Relaxed structures from a DFT study of Co at the coincidence interface of Cu(111) with Si-terminated 3C-SiC(111)

They can include metastable forms and reference structures, such as a clean host or a free molecule. Learned potentials proposed many of the starting structures, and made any amorphous part.

A periodic cell (C36CoCu90Si36, net moment 1.8 μB), relaxed in r2SCAN with the first 31 atoms held:
163
Lattice="8.8487 2.1895 0 -6.3205 6.5684 0 0 0 24.6907" pbc="T T T"
Si -6.311 6.565 21.035
Si -2.102 2.193 21.056
Si 0.854 2.906 21.062
Si 3.801 3.646 21.059
Si -4.214 4.379 21.062
Si -1.255 5.106 21.078
Si 1.691 5.828 21.056
Si -3.354 7.295 21.056
Si -0.404 8.031 21.062
C 4.23 1.941 21.624
C 2.111 4.128 21.624
C 5.064 4.869 21.624
C 1.278 1.195 21.674
C 7.186 2.686 21.674
C -0.829 3.401 21.689
C -2.945 5.589 21.689
C 0.008 6.327 21.689
C 2.941 7.057 21.674
Cu 1.317 2.078 23.549
Cu -1.25 2.238 23.498
Cu 6.401 2.279 23.549
Cu -0.014 4.308 23.487
Cu -2.566 4.429 23.487
Cu -3.741 6.535 23.498
Cu 1.226 6.544 23.498
Cu -6.311 6.565 23.499
Cu -1.185 6.579 23.487
Cu 3.686 6.581 23.549
Cu 3.895 2.175 23.578
Cu 2.481 4.3 23.578
Cu 5.029 4.463 23.578
Cu -0.002 1.45 0.902
Cu 2.562 1.456 0.909
Cu 5.104 1.455 0.903
Cu -1.274 3.648 0.878
Cu 1.261 3.616 0.904
Cu 3.806 3.646 0.919
Cu 6.325 3.661 0.911
Cu 0.023 5.812 0.878
Cu 2.534 5.818 0.911
Cu -5.038 5.853 0.902
Cu -2.498 5.853 0.877
Cu 5.055 5.864 0.904
Cu 1.292 8.012 0.902
Cu 1.289 0.728 2.967
Cu -2.513 2.923 2.965
Cu 0.011 2.911 2.963
Cu 2.55 2.91 2.975
Cu 5.083 2.914 2.974
Cu 7.605 2.914 2.967
Cu -3.766 5.117 2.962
Cu -1.241 5.103 2.952
Cu 1.284 5.093 2.964
Cu 3.813 5.107 2.975
Cu -2.492 7.295 2.962
Cu 0.033 7.285 2.961
Cu 2.555 7.294 2.966
Cu -1.245 2.187 5.029
Cu 1.289 2.181 5.028
Cu 3.829 2.182 5.028
Cu 6.353 2.18 5.026
Cu -2.497 4.377 5.032
Cu 0.027 4.367 5.034
Cu 2.558 4.362 5.03
Cu 5.082 4.375 5.031
Cu -6.29 6.563 5.019
Cu -3.751 6.569 5.023
Cu -1.225 6.559 5.03
Cu 1.298 6.55 5.024
Cu 3.826 6.563 5.023
Cu 0.028 1.449 7.073
Cu 2.577 1.458 7.086
Cu 5.102 1.454 7.098
Cu -1.234 3.641 7.106
Cu 1.302 3.626 7.1
Cu 3.832 3.634 7.105
Cu 6.346 3.645 7.091
Cu -5.012 5.835 7.065
Cu -2.479 5.837 7.1
Cu 0.045 5.819 7.101
Cu 2.57 5.813 7.08
Cu 5.087 5.834 7.099
Cu 1.305 8.01 7.067
Cu 1.31 0.732 9.106
Cu 7.613 2.9 9.111
Cu -3.738 5.123 9.141
Cu 0.064 7.273 9.144
Co 2.59 7.277 9.109
Cu -2.506 2.92 9.169
Cu 0.028 2.897 9.152
Cu 2.585 2.9 9.184
Cu 5.1 2.915 9.184
Cu -1.213 5.097 9.185
Cu 1.318 5.066 9.16
Cu 3.836 5.088 9.172
Cu -2.457 7.304 9.166
Cu -6.277 6.555 11.117
Cu -1.273 2.142 11.197
Cu 6.367 2.109 11.213
Cu 1.262 2.208 11.221
Cu 1.376 6.514 11.178
Cu -3.749 6.629 11.184
Cu 3.908 6.584 11.191
Cu -2.474 4.399 11.275
Cu 0.035 4.351 11.281
Cu 2.597 4.374 11.332
Cu -1.191 6.541 11.276
Cu 3.835 2.179 11.366
Cu 5.114 4.358 11.352
Si 0.005 0.006 13.442
Si 2.941 0.738 13.448
Si -4.185 4.377 13.443
Si 6.747 4.363 13.449
Si -1.259 5.109 13.433
Si 1.699 5.842 13.445
Si 0.838 2.939 13.451
Si 3.799 3.651 13.468
Si -0.428 8.007 13.451
C 1.261 1.229 14.106
C 4.214 1.943 14.111
C 7.163 2.662 14.104
C -0.848 3.406 14.109
C 2.112 4.141 14.113
C 5.068 4.863 14.112
C -2.939 5.604 14.108
C 0.008 6.314 14.113
C 2.968 7.058 14.093
Si 1.267 1.222 16
Si 4.217 1.945 16.012
Si 7.166 2.668 15.999
Si -0.84 3.405 16.006
Si 2.115 4.138 16.012
Si 5.065 4.862 16.011
Si -2.942 5.598 16.004
Si 0.007 6.32 16.006
Si 2.961 7.055 15.993
C -0.42 1.7 16.626
C 2.532 2.433 16.634
C 5.485 3.159 16.633
C -2.523 3.895 16.636
C 0.426 4.618 16.637
C 3.379 5.354 16.631
C -4.629 6.085 16.623
C -1.677 6.811 16.637
C 1.274 7.537 16.625
Si -0.416 1.701 18.52
Si 2.536 2.43 18.531
Si 5.486 3.161 18.53
Si -2.523 3.894 18.535
Si 0.427 4.616 18.535
Si 3.377 5.351 18.529
Si -4.627 6.081 18.519
Si -1.675 6.81 18.535
Si 1.272 7.538 18.519
C 3.8 3.647 19.145
C -6.313 6.566 19.141
C -2.095 2.19 19.151
C 0.847 2.909 19.154
C -4.211 4.384 19.153
C -1.256 5.107 19.169
C 1.689 5.839 19.151
C -3.364 7.29 19.151
C -0.405 8.027 19.153

A periodic cell (C36CoCu90Si36, net moment 1.8 μB), relaxed in r2SCAN with the first 31 atoms held:
163
Lattice="8.8487 2.1895 0 -6.3205 6.5684 0 0 0 24.6907" pbc="T T T"
Si -6.311 6.565 21.035
Si -2.102 2.193 21.056
Si 0.854 2.906 21.062
Si 3.801 3.646 21.059
Si -4.214 4.379 21.062
Si -1.255 5.106 21.078
Si 1.691 5.828 21.056
Si -3.354 7.295 21.056
Si -0.404 8.031 21.062
C 4.23 1.941 21.624
C 2.111 4.128 21.624
C 5.064 4.869 21.624
C 1.278 1.195 21.674
C 7.186 2.686 21.674
C -0.829 3.401 21.689
C -2.945 5.589 21.689
C 0.008 6.327 21.689
C 2.941 7.057 21.674
Cu 1.317 2.078 23.549
Cu -1.25 2.238 23.498
Cu 6.401 2.279 23.549
Cu -0.014 4.308 23.487
Cu -2.566 4.429 23.487
Cu -3.741 6.535 23.498
Cu 1.226 6.544 23.498
Cu -6.311 6.565 23.499
Cu -1.185 6.579 23.487
Cu 3.686 6.581 23.549
Cu 3.895 2.175 23.578
Cu 2.481 4.3 23.578
Cu 5.029 4.463 23.578
Cu -0.009 1.454 0.902
Cu 2.556 1.461 0.91
Cu 5.098 1.459 0.905
Cu 1.255 3.62 0.904
Cu 3.8 3.649 0.92
Cu -1.28 3.652 0.877
Cu 6.318 3.665 0.911
Cu 0.016 5.815 0.877
Cu 2.527 5.822 0.91
Cu -5.044 5.856 0.901
Cu -2.505 5.857 0.878
Cu 5.049 5.868 0.903
Cu 1.285 8.016 0.902
Cu 1.276 0.735 2.966
Cu -2.525 2.93 2.964
Cu -0.001 2.918 2.962
Cu 2.539 2.917 2.975
Cu 5.072 2.921 2.975
Cu 7.593 2.92 2.966
Cu -3.779 5.125 2.961
Cu -1.253 5.111 2.952
Cu 1.273 5.101 2.965
Cu 3.802 5.115 2.975
Cu -2.505 7.302 2.964
Cu 0.022 7.291 2.961
Cu 2.542 7.3 2.965
Cu 0.014 0.003 5.02
Cu -1.262 2.196 5.025
Cu 1.274 2.192 5.024
Cu 3.812 2.193 5.031
Cu 6.336 2.188 5.027
Cu -2.518 4.389 5.03
Cu 0.009 4.378 5.031
Cu 2.541 4.375 5.03
Cu 5.065 4.384 5.03
Cu -3.771 6.58 5.025
Cu -1.244 6.57 5.032
Cu 1.281 6.561 5.027
Cu 3.807 6.574 5.024
Cu 0.008 1.465 7.069
Cu 2.552 1.472 7.088
Cu 5.081 1.467 7.1
Cu 1.281 3.643 7.097
Cu -1.26 3.656 7.101
Cu 3.811 3.651 7.107
Cu 6.327 3.656 7.088
Cu -5.035 5.846 7.068
Cu 0.02 5.83 7.103
Cu 2.547 5.828 7.087
Cu 5.061 5.845 7.097
Cu -2.507 5.851 7.101
Cu 1.283 8.022 7.069
Cu 1.285 0.747 9.109
Co 0 2.916 9.147
Cu 7.591 2.915 9.108
Cu -3.775 5.134 9.145
Cu 0.036 7.29 9.149
Cu 2.559 7.293 9.11
Cu -2.54 2.934 9.159
Cu 2.557 2.921 9.18
Cu 5.075 2.931 9.183
Cu -1.25 5.115 9.181
Cu 1.286 5.085 9.165
Cu 3.803 5.108 9.182
Cu -2.485 7.32 9.165
Cu 0.018 0.007 11.117
Cu 6.336 2.13 11.215
Cu -1.313 2.158 11.182
Cu 1.232 2.225 11.212
Cu 1.344 6.538 11.191
Cu -3.773 6.641 11.187
Cu 3.865 6.603 11.213
Cu -2.512 4.409 11.267
Cu -0.011 4.372 11.267
Cu 2.549 4.388 11.347
Cu -1.224 6.564 11.277
Cu 3.799 2.198 11.35
Cu 5.073 4.373 11.354
Si 2.948 0.735 13.446
Si -4.178 4.375 13.449
Si 6.75 4.358 13.443
Si -1.252 5.107 13.428
Si 1.709 5.841 13.447
Si -6.31 6.561 13.44
Si 0.844 2.934 13.455
Si 3.802 3.646 13.467
Si -0.422 8.003 13.452
C 1.265 1.222 14.102
C 4.22 1.94 14.111
C 7.169 2.657 14.103
C -0.843 3.402 14.104
C 2.117 4.137 14.113
C 5.072 4.859 14.112
C -2.931 5.601 14.108
C 0.016 6.311 14.112
C 2.976 7.052 14.103
Si 1.27 1.217 15.998
Si 4.221 1.942 16.011
Si 7.17 2.666 15.998
Si -0.837 3.402 16.003
Si 2.118 4.135 16.013
Si 5.068 4.859 16.011
Si -2.937 5.596 16.004
Si 0.012 6.318 16.006
Si 2.967 7.052 15.998
C -0.416 1.698 16.624
C 2.535 2.429 16.632
C 5.489 3.156 16.632
C -2.52 3.892 16.634
C 0.429 4.615 16.636
C 3.383 5.35 16.633
C -4.624 6.083 16.625
C -1.672 6.808 16.636
C 1.278 7.535 16.625
Si -0.414 1.699 18.519
Si 2.538 2.428 18.53
Si 5.488 3.16 18.53
Si -2.521 3.892 18.534
Si 0.429 4.615 18.535
Si 3.379 5.349 18.53
Si -4.625 6.08 18.519
Si -1.672 6.809 18.535
Si 1.275 7.537 18.52
C 3.802 3.645 19.145
C -6.311 6.565 19.141
C -2.093 2.188 19.151
C 0.849 2.908 19.153
C -4.209 4.382 19.153
C -1.255 5.105 19.168
C 1.69 5.838 19.151
C -3.362 7.289 19.151
C -0.403 8.026 19.154

A slab (C36CoCu90Si36, net moment 8.4 μB), relaxed in r2SCAN with the first 31 atoms held:
163
Lattice="8.8487 2.1895 0 -6.3205 6.5684 0 0 0 35.41" pbc="T T F"
Si -2.102 2.193 14.074
Si 0.854 2.906 14.081
Si 3.801 3.646 14.077
Si -4.214 4.379 14.081
Si -1.255 5.105 14.096
Si 1.691 5.828 14.074
Si -6.311 6.565 14.053
Si -3.354 7.295 14.074
Si -0.404 8.031 14.081
C 4.23 1.941 14.643
C 2.111 4.127 14.643
C 5.064 4.869 14.643
C 1.278 1.195 14.693
C 7.186 2.686 14.693
C -0.829 3.401 14.708
C -2.944 5.589 14.708
C 0.008 6.327 14.708
C 2.941 7.057 14.693
Cu -1.25 2.238 16.516
Cu -0.014 4.308 16.505
Cu -2.566 4.429 16.505
Cu -3.741 6.535 16.516
Cu 1.226 6.544 16.516
Cu -6.311 6.565 16.517
Cu -1.185 6.579 16.505
Cu 1.317 2.078 16.568
Cu 3.895 2.175 16.596
Cu 6.401 2.278 16.568
Cu 2.481 4.3 16.596
Cu 5.029 4.463 16.596
Cu 3.686 6.581 16.568
Si -2.099 2.188 6.506
Si 0.851 2.918 6.506
Si 3.801 3.646 6.504
Si -4.202 4.375 6.506
Si -1.255 5.105 6.502
Si 1.694 5.833 6.506
Si -6.311 6.565 6.503
Si -3.36 7.295 6.506
Si -0.414 8.023 6.506
C 1.274 1.213 7.11
C 4.223 1.943 7.118
C 7.172 2.672 7.11
C -0.834 3.403 7.114
C 2.116 4.132 7.118
C 5.065 4.862 7.119
C -2.94 5.592 7.115
C 0.009 6.321 7.115
C 2.959 7.051 7.11
Si 1.274 1.213 9.018
Si 4.223 1.943 9.024
Si 7.171 2.673 9.018
Si -0.835 3.403 9.023
Si 2.115 4.131 9.024
Si 5.065 4.863 9.024
Si -2.939 5.592 9.023
Si 0.009 6.32 9.023
Si 2.959 7.051 9.018
C -0.412 1.699 9.637
C 2.537 2.427 9.643
C 5.489 3.159 9.643
C -2.519 3.891 9.647
C 0.429 4.618 9.647
C 3.379 5.35 9.643
C -4.627 6.079 9.636
C -1.675 6.807 9.647
C 1.274 7.538 9.637
Si -0.412 1.7 11.539
Si 2.538 2.428 11.547
Si 5.488 3.161 11.547
Si 3.378 5.349 11.547
Si -4.625 6.078 11.539
Si 1.272 7.538 11.539
Si -2.521 3.892 11.553
Si 0.429 4.616 11.553
Si -1.673 6.808 11.553
C -2.092 2.188 12.164
C 0.85 2.909 12.166
C 3.801 3.646 12.157
C -4.21 4.381 12.166
C -1.255 5.105 12.182
C 1.69 5.839 12.164
C -6.311 6.565 12.155
C -3.363 7.289 12.164
C -0.405 8.026 12.166
Cu -0.008 1.45 18.612
Cu 2.555 1.457 18.62
Cu 5.098 1.454 18.613
Cu -1.278 3.649 18.587
Cu 1.256 3.617 18.613
Cu 3.802 3.644 18.629
Cu 6.32 3.659 18.621
Cu 0.018 5.812 18.586
Cu 2.53 5.816 18.62
Cu -5.044 5.852 18.611
Cu -2.505 5.853 18.586
Cu 5.051 5.863 18.613
Cu 1.287 8.011 18.612
Cu 1.27 0.724 20.679
Cu -2.525 2.917 20.675
Cu -0.004 2.907 20.672
Cu 2.532 2.909 20.686
Cu 5.067 2.908 20.688
Cu 7.591 2.907 20.68
Cu -3.784 5.112 20.672
Cu -1.257 5.101 20.659
Cu 1.268 5.093 20.673
Cu 3.801 5.104 20.687
Cu -2.513 7.291 20.674
Cu 0.017 7.283 20.672
Cu 2.539 7.288 20.68
Cu -1.265 2.177 22.738
Cu 1.263 2.177 22.74
Cu 3.796 2.177 22.74
Cu 6.326 2.174 22.741
Cu -2.525 4.37 22.733
Cu -0.001 4.365 22.734
Cu 2.53 4.368 22.738
Cu 5.061 4.367 22.74
Cu -3.786 6.56 22.739
Cu -1.257 6.555 22.735
Cu 1.268 6.552 22.739
Cu 3.798 6.559 22.74
Cu 2.532 8.744 22.743
Cu -0.003 1.448 24.805
Cu 5.056 1.448 24.804
Cu 2.526 1.451 24.805
Cu -1.265 3.638 24.803
Cu 1.263 3.637 24.804
Cu 3.793 3.637 24.802
Cu 6.321 3.637 24.805
Cu -5.055 5.828 24.803
Cu -2.528 5.829 24.802
Cu 0 5.824 24.806
Cu 2.529 5.827 24.803
Cu 5.056 5.828 24.801
Cu 1.263 8.014 24.805
Cu 1.26 0.712 26.861
Cu -2.535 2.9 26.862
Co -0.006 2.903 26.877
Cu 2.527 2.902 26.863
Cu 5.052 2.9 26.861
Cu 7.578 2.897 26.862
Cu -3.796 5.092 26.858
Cu -1.27 5.092 26.863
Cu 1.261 5.093 26.863
Cu 3.79 5.091 26.859
Cu -2.532 7.28 26.861
Cu -0.005 7.279 26.862
Cu 2.526 7.279 26.858
Cu -1.272 2.167 28.909
Cu 1.263 2.169 28.908
Cu 3.791 2.169 28.907
Cu 6.314 2.167 28.907
Cu -2.534 4.359 28.901
Cu -0.004 4.365 28.91
Cu 2.526 4.361 28.902
Cu 5.05 4.358 28.905
Cu -3.795 6.548 28.903
Cu 3.789 6.549 28.901
Cu -1.27 6.551 28.907
Cu 1.261 6.551 28.904
Cu 2.524 8.737 28.9

A slab (C36CoCu90Si36, net moment 8.4 μB), relaxed in r2SCAN with the first 31 atoms held:
163
Lattice="8.8487 2.1895 0 -6.3205 6.5684 0 0 0 35.41" pbc="T T F"
Si -2.102 2.193 14.074
Si 0.854 2.906 14.081
Si 3.801 3.646 14.077
Si -4.214 4.379 14.081
Si -1.255 5.105 14.096
Si 1.691 5.828 14.074
Si -6.311 6.565 14.053
Si -3.354 7.295 14.074
Si -0.404 8.031 14.081
C 4.23 1.941 14.643
C 2.111 4.127 14.643
C 5.064 4.869 14.643
C 1.278 1.195 14.693
C 7.186 2.686 14.693
C -0.829 3.401 14.708
C -2.944 5.589 14.708
C 0.008 6.327 14.708
C 2.941 7.057 14.693
Cu -1.25 2.238 16.516
Cu -0.014 4.308 16.505
Cu -2.566 4.429 16.505
Cu -3.741 6.535 16.516
Cu 1.226 6.544 16.516
Cu -6.311 6.565 16.517
Cu -1.185 6.579 16.505
Cu 1.317 2.078 16.568
Cu 3.895 2.175 16.596
Cu 6.401 2.278 16.568
Cu 2.481 4.3 16.596
Cu 5.029 4.463 16.596
Cu 3.686 6.581 16.568
Si -2.099 2.188 6.506
Si 0.851 2.918 6.506
Si 3.801 3.646 6.503
Si -4.202 4.375 6.506
Si -1.255 5.105 6.501
Si 1.694 5.833 6.505
Si -6.312 6.565 6.502
Si -3.36 7.295 6.505
Si -0.414 8.023 6.506
C 1.273 1.213 7.11
C 4.223 1.943 7.118
C 7.172 2.673 7.11
C -0.834 3.403 7.114
C 2.116 4.132 7.118
C 5.065 4.862 7.118
C -2.94 5.592 7.114
C 0.009 6.321 7.114
C 2.959 7.051 7.11
Si 1.274 1.213 9.018
Si 4.223 1.943 9.024
Si 7.171 2.673 9.018
Si -0.835 3.403 9.023
Si 2.115 4.132 9.024
Si 5.065 4.863 9.024
Si -2.939 5.593 9.023
Si 0.009 6.321 9.023
Si 2.959 7.051 9.018
C -0.412 1.699 9.637
C 2.536 2.427 9.643
C 5.489 3.159 9.643
C -2.519 3.891 9.647
C 0.429 4.618 9.647
C 3.378 5.35 9.643
C -4.627 6.079 9.636
C -1.675 6.807 9.647
C 1.274 7.538 9.637
Si -0.412 1.7 11.539
Si 2.538 2.428 11.547
Si 5.488 3.161 11.547
Si 3.378 5.349 11.547
Si -4.625 6.078 11.538
Si 1.272 7.538 11.539
Si -2.521 3.892 11.553
Si 0.429 4.616 11.553
Si -1.673 6.808 11.553
C -2.092 2.188 12.164
C 0.85 2.909 12.166
C 3.801 3.646 12.157
C -4.21 4.381 12.166
C -1.255 5.106 12.182
C 1.69 5.839 12.164
C -6.311 6.565 12.155
C -3.363 7.289 12.164
C -0.405 8.026 12.167
Cu -0.008 1.45 18.612
Cu 2.555 1.457 18.62
Cu 5.098 1.454 18.613
Cu -1.278 3.649 18.587
Cu 1.257 3.618 18.612
Cu 3.802 3.644 18.629
Cu 6.32 3.659 18.62
Cu 0.018 5.812 18.587
Cu 2.531 5.817 18.621
Cu -5.043 5.852 18.612
Cu -2.505 5.853 18.586
Cu 5.051 5.863 18.614
Cu 1.288 8.011 18.612
Cu 1.27 0.724 20.68
Cu -2.524 2.916 20.675
Cu -0.003 2.908 20.671
Cu 2.533 2.91 20.687
Cu 5.068 2.908 20.688
Cu 7.592 2.908 20.681
Cu -3.783 5.112 20.673
Cu -1.258 5.101 20.66
Cu 1.268 5.094 20.674
Cu 3.801 5.104 20.689
Cu -2.513 7.291 20.674
Cu 0.017 7.282 20.673
Cu 2.54 7.29 20.681
Cu -1.261 2.178 22.737
Cu 1.263 2.177 22.741
Cu 3.796 2.176 22.739
Cu 6.327 2.173 22.741
Cu -2.525 4.368 22.734
Cu -0.001 4.366 22.735
Cu 2.53 4.368 22.741
Cu 5.061 4.367 22.74
Cu -3.786 6.559 22.739
Cu -1.258 6.555 22.736
Cu 1.27 6.552 22.74
Cu 3.798 6.56 22.743
Cu 2.533 8.744 22.746
Cu 0.001 1.449 24.806
Cu 2.528 1.448 24.803
Cu 5.056 1.448 24.804
Cu -1.264 3.637 24.802
Cu 1.263 3.638 24.804
Cu 3.793 3.638 24.802
Cu 6.324 3.639 24.8
Cu -5.053 5.829 24.809
Cu -2.527 5.823 24.8
Cu 0.001 5.826 24.804
Cu 2.529 5.827 24.809
Cu 5.055 5.825 24.806
Cu 1.265 8.014 24.807
Cu 1.261 0.717 26.867
Cu -2.532 2.903 26.862
Cu -0.006 2.902 26.863
Cu 2.527 2.9 26.859
Cu 5.062 2.906 26.854
Cu 7.583 2.901 26.861
Cu -3.796 5.088 26.863
Cu -1.267 5.088 26.861
Cu 1.259 5.091 26.865
Cu 3.786 5.088 26.867
Cu -2.532 7.27 26.856
Cu -0.005 7.279 26.862
Cu 2.526 7.283 26.865
Cu -1.28 2.167 28.905
Cu 1.248 2.177 28.911
Co 3.788 2.171 28.869
Cu 6.324 2.166 28.907
Cu -2.532 4.363 28.906
Cu -0.008 4.357 28.906
Cu 2.51 4.367 28.914
Cu 5.046 4.357 28.911
Cu -1.255 6.544 28.909
Cu 3.788 6.548 28.906
Cu -3.789 6.552 28.91
Cu 1.263 6.553 28.906
Cu 2.532 8.742 28.905

A slab (C36CoCu91Si36, net moment 7.5 μB), relaxed in r2SCAN with the first 31 atoms held:
164
Lattice="8.8487 2.1895 0 -6.3205 6.5684 0 0 0 35.41" pbc="T T F"
Si -2.102 2.193 14.074
Si 0.854 2.906 14.081
Si 3.801 3.646 14.077
Si -4.214 4.379 14.081
Si -1.255 5.105 14.096
Si 1.691 5.828 14.074
Si -6.311 6.565 14.053
Si -3.354 7.295 14.074
Si -0.404 8.031 14.081
C 4.23 1.941 14.643
C 2.111 4.127 14.643
C 5.064 4.869 14.643
C 1.278 1.195 14.693
C 7.186 2.686 14.693
C -0.829 3.401 14.708
C -2.944 5.589 14.708
C 0.008 6.327 14.708
C 2.941 7.057 14.693
Cu -1.25 2.238 16.516
Cu -0.014 4.308 16.505
Cu -2.566 4.429 16.505
Cu -3.741 6.535 16.516
Cu 1.226 6.544 16.516
Cu -6.311 6.565 16.517
Cu -1.185 6.579 16.505
Cu 1.317 2.078 16.568
Cu 3.895 2.175 16.596
Cu 6.401 2.278 16.568
Cu 2.481 4.3 16.596
Cu 5.029 4.463 16.596
Cu 3.686 6.581 16.568
Co 2.121 4.131 5.013
Si 2.959 0.733 6.476
Si -2.099 2.189 6.502
Si 0.88 2.95 6.52
Si 3.763 3.657 6.519
Si -1.251 5.104 6.476
Si 1.701 5.789 6.523
Si -6.311 6.565 6.498
Si 4.642 6.56 6.476
Si -0.415 8.022 6.5
C 1.271 1.222 7.088
C 4.221 1.949 7.099
C 7.172 2.673 7.102
C -0.828 3.402 7.097
C 5.061 4.858 7.099
C -2.941 5.593 7.087
C 0.015 6.318 7.096
C 2.952 7.045 7.087
C 2.117 4.131 7.268
Si 1.274 1.218 9.009
Si 4.221 1.945 9.018
Si 7.171 2.673 9.012
Si -0.831 3.404 9.016
Si 5.061 4.862 9.018
Si -2.94 5.593 9.002
Si 0.012 6.317 9.016
Si 2.957 7.047 9.009
Si 2.116 4.131 9.093
C -0.412 1.699 9.631
C 5.488 3.16 9.636
C -2.519 3.892 9.632
C -4.627 6.079 9.62
C -1.675 6.807 9.632
C 1.274 7.538 9.63
C 2.539 2.417 9.663
C 0.42 4.62 9.668
C 3.386 5.357 9.663
Si -0.411 1.701 11.535
Si 5.487 3.161 11.544
Si -2.521 3.893 11.546
Si -4.625 6.078 11.531
Si -1.674 6.808 11.546
Si 1.272 7.537 11.535
Si 2.54 2.421 11.556
Si 0.423 4.618 11.562
Si 3.383 5.353 11.557
C -2.092 2.189 12.159
C 0.849 2.909 12.169
C 3.802 3.646 12.16
C -4.206 4.384 12.168
C -1.259 5.107 12.184
C 1.69 5.84 12.167
C -6.311 6.565 12.151
C -3.362 7.284 12.165
C -0.406 8.026 12.162
Cu -0.008 1.45 18.612
Cu 2.555 1.457 18.62
Cu 5.098 1.454 18.613
Cu -1.278 3.649 18.587
Cu 1.257 3.617 18.613
Cu 3.802 3.644 18.629
Cu 6.32 3.66 18.621
Cu 0.019 5.813 18.586
Cu 2.531 5.817 18.62
Cu -5.043 5.852 18.612
Cu -2.505 5.853 18.586
Cu 5.051 5.863 18.614
Cu 1.288 8.011 18.612
Cu 1.27 0.724 20.68
Cu -2.525 2.917 20.675
Cu -0.004 2.908 20.672
Cu 2.533 2.909 20.686
Cu 5.068 2.909 20.688
Cu 7.592 2.908 20.681
Cu -3.783 5.112 20.673
Cu -1.257 5.101 20.66
Cu 1.268 5.093 20.674
Cu 3.801 5.103 20.688
Cu -2.513 7.291 20.674
Cu 0.017 7.283 20.672
Cu 2.539 7.289 20.681
Cu -1.264 2.177 22.739
Cu 1.263 2.177 22.741
Cu 3.796 2.177 22.74
Cu 6.327 2.173 22.741
Cu -2.524 4.37 22.735
Cu 0 4.365 22.735
Cu 2.53 4.367 22.74
Cu 5.061 4.368 22.74
Cu -3.786 6.559 22.739
Cu -1.257 6.555 22.735
Cu 1.269 6.552 22.739
Cu 3.798 6.559 22.741
Cu 2.532 8.744 22.744
Cu -0.002 1.448 24.804
Cu 2.527 1.449 24.804
Cu 5.057 1.447 24.805
Cu -1.265 3.638 24.803
Cu 1.263 3.638 24.804
Cu 3.792 3.637 24.803
Cu 6.32 3.636 24.804
Cu -5.055 5.828 24.805
Cu -2.527 5.828 24.803
Cu 0.001 5.826 24.805
Cu 2.529 5.827 24.805
Cu 5.056 5.827 24.804
Cu 1.265 8.014 24.806
Cu 1.259 0.713 26.86
Cu -2.532 2.901 26.861
Cu -0.005 2.902 26.86
Cu 2.525 2.901 26.861
Cu 5.052 2.9 26.862
Cu 7.579 2.899 26.861
Cu -3.794 5.091 26.861
Cu -1.267 5.089 26.861
Cu 1.262 5.09 26.862
Cu 3.789 5.09 26.862
Cu -2.532 7.279 26.861
Cu -0.004 7.278 26.862
Cu 2.527 7.28 26.862
Cu -1.268 2.169 28.902
Cu 1.26 2.17 28.902
Cu 3.788 2.169 28.904
Cu 6.316 2.168 28.904
Cu -2.531 4.358 28.903
Cu -0.003 4.359 28.904
Cu 2.525 4.359 28.904
Cu 5.053 4.358 28.904
Cu -3.797 6.548 28.902
Cu -1.268 6.548 28.904
Cu 1.261 6.548 28.904
Cu 3.79 6.548 28.903
Cu 2.524 8.738 28.902
